Relaxed surfaces of Ag2ZnPbTe3S (Cm)

Miller indices refer to the conventional cell with roughly a = 8.4 Å, b = 8.7 Å, c = 7.7 Å, beta = 123.3°. A slab's termination, or an adsorbate's site, needn't be the most stable one. Unless it was free, the lattice is the bulk crystal's, which may come from another functional.

A (110) slab (6 Ag, 3 Pb, 3 S, 9 Te and 3 Zn atoms), relaxed in r2SCAN+rVV10 with the first 11 atoms held:
24
Lattice="6.141 0 0 -2.9428 7.0293 0 0 0 30.1072" pbc="T T F"
Pb 4.599 3.662 11.838
Te 2.919 1.473 12.739
Ag 1.756 6.427 13.077
Te 0.095 4.472 14.111
Zn 1.593 2.4 14.836
Te 0.06 0.276 15.225
Ag -1.742 4.962 16.119
S 2.89 3.046 16.639
Pb 4.38 1 17.368
Te -0.243 5.84 18.269
Ag 1.537 3.764 18.607
Te 2.736 3.635 7.652
Te 0.267 6.719 8.162
Ag 4.665 1.907 8.611
Zn 2.179 5.565 9.38
Te 0.782 2.968 9.572
Ag 1.865 0.501 10.397
S 3.312 5.92 11.27
Te -0.15 1.81 19.623
Zn -1.684 6.773 20.331
Te 3.03 4.6 20.89
Ag 3.7 1.952 21.105
Pb 0.218 4.726 21.949
S 2.474 0.195 22.223

A (010) slab (6 Ag, 3 Pb, 3 S, 9 Te and 3 Zn atoms), relaxed in r2SCAN+rVV10 with the first 8 atoms held:
24
Lattice="7.6497 0 0 2.8665 7.0607 0 0 0 25.691" pbc="T T F"
Pb 3.875 0.156 11.629
S 3.936 2.79 11.629
Zn 1.759 3.571 11.629
Te 9.483 6.227 11.629
Te 7.88 2.716 13.616
Ag 5.241 3.539 13.618
Ag 7.633 0.008 14.06
Te 5.488 6.246 14.062
Pb 8.814 3.67 6.956
Te 4.089 2.851 7.078
S 9.17 6.311 7.21
Zn 4.45 0.391 7.717
Ag 7.562 0.123 9.149
Te 5.412 6.271 9.197
Ag 5.166 3.525 9.519
Te 7.857 2.805 9.673
Te 4.15 2.631 15.96
S 9.149 6.238 16.04
Pb 9.079 3.617 16.06
Zn 6.941 7.01 16.24
Ag 3.399 7.039 17.378
Ag 5.492 4.221 17.625
Te 7.673 2.595 18.313
Te 5.781 6.671 18.534

A (111) slab (6 Ag, 3 Pb, 3 S, 9 Te and 3 Zn atoms), relaxed in r2SCAN+rVV10 with the first 8 atoms held:
24
Lattice="6.141 0 0 -2.7235 11.1584 0 0 0 24.155" pbc="T T F"
Zn 1.812 5.657 10.693
Te 0.314 7.816 11.09
Ag 1.975 10.026 11.161
Te 2.919 0.838 11.896
Pb 4.599 3.186 12.198
S 3.109 5.325 12.58
Ag -1.523 7.247 13.077
Te 3.477 9.725 13.462
Te 3.182 1.352 7.055
Zn 4.909 0.119 8.253
Ag 4.039 3.559 8.401
Te 2.914 6.059 8.36
Pb -1.013 8.067 8.414
Ag 1.762 1.296 9.428
S -2.414 10.255 9.382
Te 0.221 3.592 9.935
Zn 1.584 0.595 14.172
Te 0.166 2.807 14.563
Ag 1.9 4.927 14.797
Te -0.163 6.793 15.425
Ag 3.806 2.953 15.861
S 2.942 0.604 15.998
Pb 1.75 9.637 15.969
Te 3.813 5.615 16.691

A (001) slab (4 Ag, 2 Pb, 2 S, 6 Te and 2 Zn atoms), relaxed in r2SCAN+rVV10 with the first 6 atoms held:
16
Lattice="6.141 0 0 -0.2192 6.1371 0 0 0 27.0865" pbc="T T F"
S 2.89 2.995 12.043
Te 0.095 0.099 12.23
Ag 4.399 1.695 13.543
Ag 1.537 4.456 13.543
Te 5.898 3.251 15.267
Te 3.039 6.01 15.267
Ag 1.286 4.616 8.519
Te 3.148 0.405 8.887
Te 5.906 2.599 8.93
Pb 4.382 4.548 10.499
Zn 1.583 1.646 10.652
Pb 1.444 1.492 16.877
Zn 4.549 4.706 17.075
S -0.098 5.934 18.372
Ag 4.628 1.461 18.727
Te 2.852 3.352 18.664

A (22-3) slab (10 Ag, 5 Pb, 5 S, 15 Te and 5 Zn atoms), relaxed in r2SCAN+rVV10 with the first 16 atoms held:
40
Lattice="6.141 0 0 -0.4021 17.6642 0 0 0 25.4313" pbc="T T F"
Te 2.82 14.237 11.533
Te 3.038 1.246 11.611
Zn 1.374 7.909 11.605
S 2.671 9.824 11.618
Ag 1.318 11.918 11.62
Pb 0.999 16.498 11.59
Ag 1.2 3.3 11.84
Te 2.7 5.621 11.755
Te -0.16 7.544 13.734
Zn 4.536 1.215 13.805
S 5.833 3.13 13.818
Ag 4.48 5.225 13.821
Pb 4.161 9.805 13.79
Te 5.798 12.217 13.811
Ag 3.96 14.271 14.041
Te 5.459 16.592 13.956
Te 1.992 2.209 7.635
Te 2.186 14.652 7.721
Ag 1.347 17.197 8.202
Te 0.263 13.024 8.987
Ag 4.068 0.985 9.053
Pb 4.284 5.598 9.108
Te 0.269 7.72 9.203
Te -0.056 2.961 9.366
Zn 4.37 14.722 9.371
S 5.36 16.804 9.561
Ag 4.462 9.07 10.259
Ag 1.649 16.265 15.436
Te 2.45 5.33 15.796
Zn 0.963 12.266 16.009
Te 3.206 0.981 16.059
S 2.495 13.988 16.071
Pb 0.79 2.765 16.245
Te 2.504 9.903 16.211
Ag 0.772 7.576 16.337
Zn 4.131 6.284 17.321
Ag 4.891 9.454 17.636
Pb 3.239 12.441 18.145
Te 0.064 11.776 18.409
S 5.647 7.242 18.465
